Relaxed point defects in Te2OsSb2Pt2As2 (Pca21)

Each is one defect in a periodic cell, named by the atoms that it adds and removes. Nearby atoms may have rearranged, and its site needn't be the most stable one. Unless it was free, the lattice is the bulk crystal's, which may come from another functional.

One Sb vacancy (As16Os8Pt16Sb15Te16, net moment 0.9 μB), relaxed in r2SCAN+rVV10:
71
Lattice="-6.3121 0 6.3138 0 0 12.6276 0 18.886 25.2552" pbc="T T T"
Te -0.818 0.804 2.352
Te -2.364 0.808 5.513
Os -0.015 1.619 6.316
Sb -0.756 4.072 7.028
Te -0.819 0.804 8.667
Os -3.171 1.624 9.473
Sb -2.433 4.078 10.167
Te -5.518 2.431 10.288
Te -2.362 0.805 11.822
As -2.367 7.075 11.875
Os -0.01 1.618 12.63
Pt -3.217 4.886 12.637
Pt -0.106 7.783 12.672
Sb -0.754 4.055 13.334
Te -3.978 2.423 13.45
As -3.933 5.59 15.01
As -0.775 7.115 15.012
Os -3.171 1.617 15.794
Pt -6.275 4.893 15.785
Pt -3.09 7.83 15.84
Sb -2.416 4.073 16.503
Sb -2.37 10.318 16.539
Te -5.519 2.433 16.602
As -5.562 5.592 18.158
As -2.408 7.174 18.209
Pt -3.204 4.932 18.943
Pt -3.195 11.166 18.927
Pt -0.039 13.986 18.925
Pt -0.065 7.823 18.955
Sb -0.798 10.273 19.705
Te -3.974 2.445 19.762
As -3.943 5.638 21.303
As -3.912 11.717 21.305
As -0.773 13.296 21.304
As -0.747 7.14 21.356
Pt -6.278 4.882 22.087
Pt -6.236 11.07 22.114
Pt -3.114 13.986 22.078
Pt -3.056 7.785 22.179
Sb -5.502 8.589 22.795
Sb -2.38 10.259 22.852
As -5.558 5.584 24.46
As -5.534 11.734 24.486
As -2.382 13.302 24.454
Pt -0.044 14.01 25.234
Pt -3.182 11.06 25.273
Sb -3.902 14.827 25.942
Sb -3.913 8.597 26.02
Sb -0.682 10.256 26.006
Te -0.811 16.462 26.063
As -3.915 11.755 27.612
As -0.766 13.309 27.611
Pt -6.242 11.066 28.433
Pt -3.119 14.004 28.379
Os -0.006 17.268 28.408
Sb -5.575 14.828 29.103
Sb -5.52 8.61 29.24
Te -2.355 16.464 29.218
As -2.372 13.351 30.725
As -5.526 11.787 30.775
Te -5.511 18.089 30.757
Os -3.159 17.263 31.565
Sb -3.91 14.819 32.276
Te -0.808 16.455 32.378
Te -3.969 18.089 33.914
Os -0.009 17.266 34.721
Sb -5.565 14.822 35.424
Te -2.359 16.455 35.534
Te -5.515 18.09 37.071
Os -3.165 17.266 37.878
Te -3.974 18.09 40.226
